Relaxed structures: Fm-3m NaF(100) on P-421m BaTe3(100)

10 cells of NaF(100) on 3 of BaTe3(100), with [001] along [01-1]; the film is strained by +3.2% and −0.7% in the plane and −0.2% along its normal. The learned potential PET-MAD placed the film on the substrate, for up to three pairs of terminations. DFT then relaxed up to 6 Å on each side of the interface, with the rest of the substrate held and the rest of the film rigid, and the same atoms of each slab alone.

The interface (18 Ba, 80 F, 80 Na and 54 Te atoms), relaxed in r2SCAN+rVV10:
232
Lattice="4.4264 7.9709 0 -8.8528 7.9709 0 0 0 56" pbc="T T F"
Te -6.674 9.953 6.908
Te -2.248 9.953 6.908
Te 2.178 9.953 6.908
Te -4.922 8.311 8.346
Te -0.496 8.311 8.346
Te 3.931 8.311 8.346
Ba 0.004 3.974 8.908
Ba -4.422 11.945 8.908
Ba 0.004 11.945 8.908
Te -6.599 6.573 9.969
Te -2.173 6.573 9.969
Te 2.253 6.573 9.969
Te -2.204 2.357 11.034
Te -6.63 10.328 11.034
Te -2.204 10.328 11.034
Ba 0 0 12.584
Te -3.889 3.985 12.584
Te 0.537 3.985 12.584
Ba -4.426 7.971 12.584
Ba 0 7.971 12.584
Te -3.889 11.956 12.584
Te -2.229 5.586 14.184
Te 2.197 5.586 14.184
Te -2.229 13.557 14.184
Te -6.624 9.572 14.968
Te -2.197 9.572 14.968
Te 2.229 9.572 14.968
Ba -4.426 3.985 16.569
Ba 0 3.985 16.569
Te -4.964 7.971 16.569
Te -0.537 7.971 16.569
Te 3.889 7.971 16.569
Ba -4.426 11.956 16.569
Te -6.624 6.37 18.17
Te -2.197 6.37 18.17
Te 2.229 6.37 18.17
Te -2.229 2.385 18.954
Te -6.655 10.356 18.954
Te -2.229 10.356 18.954
Ba 0 0 20.555
Te -3.889 3.985 20.555
Te 0.537 3.985 20.555
Ba -4.426 7.971 20.555
Ba 0 7.971 20.555
Te -3.889 11.956 20.555
Te -2.229 5.586 22.155
Te 2.197 5.586 22.155
Te -2.229 13.557 22.155
Te -6.624 9.572 22.939
Te -2.197 9.572 22.939
Te 2.229 9.572 22.939
Ba -4.426 3.985 24.54
Ba 0 3.985 24.54
Te -4.964 7.971 24.54
Te -0.537 7.971 24.54
Te 3.889 7.971 24.54
Ba -4.426 11.956 24.54
Te -6.647 6.35 26.083
Te -2.209 6.351 26.082
Te 2.212 6.352 26.077
Te -2.26 2.564 27.13
Te -6.706 10.528 27.097
Te -2.221 10.52 27.108
Ba -4.437 7.954 28.224
Ba -4.432 15.923 28.23
Ba 0.01 7.919 28.254
Te -3.955 4.262 28.713
Te 0.48 4.26 28.706
Te -3.947 12.252 28.651
Te 2.331 5.808 30.107
Te -2.237 5.954 30.121
Te -2.237 13.859 30.167
F 3.196 9.025 33.049
Na -0.128 3.065 33.136
Na -4.083 5.45 33.119
F -6.061 6.695 33.146
F -3 7.485 33.138
Na -8.086 7.838 33.141
F 0.082 8.247 33.057
F -6.986 9.833 33.076
Na 1.203 10.242 33.133
F -3.889 10.642 33.11
F -0.78 11.429 33.129
Na -5.891 11.856 33.102
Na -2.775 12.633 33.13
F -2.113 4.224 33.196
F 0.952 5.046 33.203
Na -1.014 6.223 33.179
Na 2.066 7.034 33.165
Na -4.984 8.671 33.179
Na -1.898 9.462 33.154
F -4.772 13.846 33.154
F -0.124 3.047 35.418
Na -2.117 4.253 35.433
Na 0.979 5.049 35.438
F -4.104 5.462 35.412
F -1.014 6.261 35.431
Na -6.093 6.656 35.418
F 2.079 7.059 35.417
Na -3.005 7.453 35.42
F -8.092 7.854 35.406
Na 0.088 8.247 35.402
F -4.994 8.659 35.426
Na 3.195 9.04 35.396
F -1.894 9.448 35.413
Na -6.984 9.847 35.399
F 1.203 10.221 35.407
Na -3.887 10.653 35.408
Na -0.781 11.442 35.409
F -5.877 11.832 35.404
F -2.775 12.637 35.409
Na -4.773 13.826 35.416
Na -0.126 3.059 37.697
F -2.117 4.258 37.698
F 0.981 5.056 37.7
Na -4.109 5.459 37.695
Na -1.012 6.255 37.701
F -6.101 6.655 37.694
Na 2.084 7.053 37.695
F -3.005 7.452 37.696
Na -8.094 7.851 37.691
F 0.093 8.247 37.691
Na -4.996 8.65 37.698
F 3.193 9.041 37.689
Na -1.896 9.444 37.694
F -6.986 9.842 37.691
Na 1.202 10.234 37.692
F -3.886 10.643 37.692
F -0.787 11.436 37.691
Na -5.878 11.832 37.693
Na -2.78 12.633 37.693
F -4.774 13.827 37.691
F -0.125 3.066 39.974
Na -2.117 4.262 39.974
Na 0.981 5.059 39.974
F -4.109 5.457 39.974
F -1.011 6.254 39.974
Na -6.101 6.653 39.974
F 2.088 7.051 39.974
Na -3.003 7.45 39.974
F -8.093 7.849 39.974
Na 0.096 8.247 39.974
F -4.994 8.646 39.974
Na 3.194 9.044 39.974
F -1.896 9.443 39.974
Na -6.986 9.841 39.974
F 1.202 10.24 39.974
Na -3.888 10.638 39.974
Na -0.789 11.435 39.974
F -5.88 11.834 39.974
F -2.781 12.631 39.974
Na -4.773 13.827 39.974
Na -0.125 3.066 42.243
F -2.117 4.262 42.243
F 0.981 5.059 42.243
Na -4.109 5.457 42.243
Na -1.011 6.254 42.243
F -6.101 6.653 42.243
Na 2.088 7.051 42.243
F -3.003 7.45 42.243
Na -8.093 7.849 42.243
F 0.096 8.247 42.243
Na -4.994 8.646 42.243
F 3.194 9.044 42.243
Na -1.896 9.443 42.243
F -6.986 9.841 42.243
Na 1.202 10.24 42.243
F -3.888 10.638 42.243
F -0.789 11.435 42.243
Na -5.88 11.834 42.243
Na -2.781 12.631 42.243
F -4.773 13.827 42.243
F -0.125 3.066 44.511
Na -2.117 4.262 44.511
Na 0.981 5.059 44.511
F -4.109 5.457 44.511
F -1.011 6.254 44.511
Na -6.101 6.653 44.511
F 2.088 7.051 44.511
Na -3.003 7.45 44.511
F -8.093 7.849 44.511
Na 0.096 8.247 44.511
F -4.994 8.646 44.511
Na 3.194 9.044 44.511
F -1.896 9.443 44.511
Na -6.986 9.841 44.511
F 1.202 10.24 44.511
Na -3.888 10.638 44.511
Na -0.789 11.435 44.511
F -5.88 11.834 44.511
F -2.781 12.631 44.511
Na -4.773 13.827 44.511
Na -0.119 3.069 46.796
F -2.111 4.266 46.791
F 0.988 5.063 46.791
Na -4.103 5.46 46.796
Na -1.004 6.257 46.796
F -6.094 6.657 46.791
Na 2.094 7.054 46.796
F -2.996 7.454 46.791
Na -8.086 7.851 46.796
F 0.103 8.252 46.791
Na -4.988 8.649 46.796
F 3.201 9.049 46.791
Na -1.889 9.446 46.796
F -6.979 9.846 46.791
Na 1.209 10.243 46.796
F -3.881 10.643 46.791
F -0.783 11.44 46.791
Na -5.873 11.837 46.796
Na -2.775 12.634 46.796
F -4.766 13.831 46.791
F -0.124 3.066 49.095
Na -2.117 4.26 49.062
Na 0.982 5.057 49.062
F -4.107 5.457 49.095
F -1.009 6.254 49.095
Na -6.1 6.651 49.062
F 2.089 7.051 49.095
Na -3.002 7.448 49.062
F -8.091 7.848 49.095
Na 0.097 8.245 49.062
F -4.993 8.645 49.095
Na 3.195 9.042 49.062
F -1.894 9.442 49.095
Na -6.986 9.839 49.062
F 1.204 10.239 49.095
Na -3.887 10.636 49.062
Na -0.789 11.434 49.062
F -5.878 11.834 49.095
F -2.78 12.631 49.095
Na -4.772 13.825 49.062

The strained slab of Fm-3m NaF(100) alone (80 F and 80 Na atoms), relaxed in r2SCAN+rVV10:
160
Lattice="4.4264 7.9709 0 -8.8528 7.9709 0 0 0 30.24" pbc="T T F"
F -2.116 4.259 7.142
F 0.983 5.056 7.143
F -6.1 6.65 7.143
F -3.001 7.447 7.143
F 0.097 8.244 7.144
F 3.195 9.041 7.144
F -6.985 9.838 7.144
F -3.886 10.635 7.143
F -0.788 11.432 7.143
F -4.772 13.824 7.143
Na -0.125 3.063 7.16
Na -4.107 5.454 7.159
Na -1.008 6.251 7.162
Na 2.087 7.048 7.16
Na -8.092 7.845 7.158
Na -4.994 8.642 7.161
Na -1.895 9.439 7.159
Na 1.204 10.236 7.159
Na -5.878 11.83 7.16
Na -2.78 12.628 7.16
F -0.125 3.064 9.434
Na -2.116 4.258 9.431
Na 0.983 5.055 9.432
F -4.109 5.455 9.433
F -1.01 6.252 9.434
Na -6.101 6.65 9.431
F 2.088 7.048 9.434
Na -3.004 7.447 9.43
F -8.093 7.846 9.434
Na 0.096 8.244 9.43
F -4.994 8.644 9.434
Na 3.195 9.041 9.43
F -1.896 9.44 9.434
Na -6.987 9.838 9.431
F 1.204 10.238 9.434
Na -3.888 10.637 9.431
Na -0.789 11.432 9.431
F -5.879 11.832 9.435
F -2.781 12.629 9.434
Na -4.773 13.824 9.431
Na -0.129 3.063 11.715
F -2.119 4.26 11.715
F 0.98 5.057 11.715
Na -4.111 5.455 11.714
Na -1.013 6.253 11.715
F -6.101 6.651 11.714
Na 2.085 7.049 11.715
F -3.004 7.448 11.714
Na -8.095 7.847 11.715
F 0.094 8.246 11.714
Na -4.995 8.644 11.715
F 3.193 9.042 11.714
Na -1.897 9.44 11.715
F -6.988 9.839 11.714
Na 1.2 10.238 11.714
F -3.889 10.636 11.715
F -0.79 11.434 11.714
Na -5.882 11.832 11.715
Na -2.783 12.63 11.715
F -4.774 13.825 11.715
F -0.126 3.064 13.995
Na -2.118 4.26 13.995
Na 0.98 5.057 13.995
F -4.11 5.455 13.995
F -1.011 6.252 13.995
Na -6.102 6.651 13.995
F 2.087 7.049 13.995
Na -3.003 7.448 13.995
F -8.094 7.846 13.995
Na 0.095 8.245 13.995
F -4.995 8.644 13.995
Na 3.194 9.042 13.995
F -1.897 9.441 13.995
Na -6.987 9.839 13.995
F 1.202 10.238 13.995
Na -3.889 10.636 13.995
Na -0.79 11.433 13.995
F -5.88 11.832 13.995
F -2.782 12.629 13.995
Na -4.774 13.825 13.995
Na -0.126 3.064 16.263
F -2.118 4.26 16.263
F 0.98 5.057 16.263
Na -4.11 5.455 16.263
Na -1.011 6.252 16.263
F -6.102 6.651 16.263
Na 2.087 7.049 16.263
F -3.003 7.448 16.263
Na -8.094 7.846 16.263
F 0.095 8.245 16.263
Na -4.995 8.644 16.263
F 3.194 9.042 16.263
Na -1.897 9.441 16.263
F -6.987 9.839 16.263
Na 1.202 10.238 16.263
F -3.889 10.636 16.263
F -0.79 11.433 16.263
Na -5.88 11.832 16.263
Na -2.782 12.629 16.263
F -4.774 13.825 16.263
F -0.126 3.064 18.532
Na -2.118 4.26 18.532
Na 0.98 5.057 18.532
F -4.11 5.455 18.532
F -1.011 6.252 18.532
Na -6.102 6.651 18.532
F 2.087 7.049 18.532
Na -3.003 7.448 18.532
F -8.094 7.846 18.532
Na 0.095 8.245 18.532
F -4.995 8.644 18.532
Na 3.194 9.042 18.532
F -1.897 9.441 18.532
Na -6.987 9.839 18.532
F 1.202 10.238 18.532
Na -3.889 10.636 18.532
Na -0.79 11.433 18.532
F -5.88 11.832 18.532
F -2.782 12.629 18.532
Na -4.774 13.825 18.532
Na -0.119 3.067 20.816
F -2.111 4.264 20.812
F 0.987 5.061 20.812
Na -4.103 5.458 20.816
Na -1.005 6.255 20.816
F -6.095 6.655 20.812
Na 2.094 7.052 20.816
F -2.996 7.452 20.812
Na -8.087 7.849 20.816
F 0.102 8.249 20.812
Na -4.989 8.646 20.816
F 3.2 9.046 20.812
Na -1.89 9.444 20.816
F -6.98 9.844 20.812
Na 1.208 10.241 20.816
F -3.882 10.641 20.812
F -0.783 11.438 20.812
Na -5.874 11.835 20.816
Na -2.775 12.632 20.816
F -4.767 13.829 20.812
F -0.124 3.063 23.116
Na -2.117 4.258 23.082
Na 0.981 5.055 23.082
F -4.108 5.455 23.116
F -1.01 6.252 23.116
Na -6.101 6.649 23.082
F 2.089 7.049 23.116
Na -3.003 7.446 23.082
F -8.092 7.846 23.116
Na 0.096 8.243 23.082
F -4.993 8.643 23.116
Na 3.194 9.04 23.082
F -1.895 9.44 23.116
Na -6.986 9.837 23.082
F 1.203 10.237 23.116
Na -3.888 10.634 23.082
Na -0.789 11.431 23.082
F -5.879 11.832 23.116
F -2.78 12.629 23.116
Na -4.773 13.823 23.082
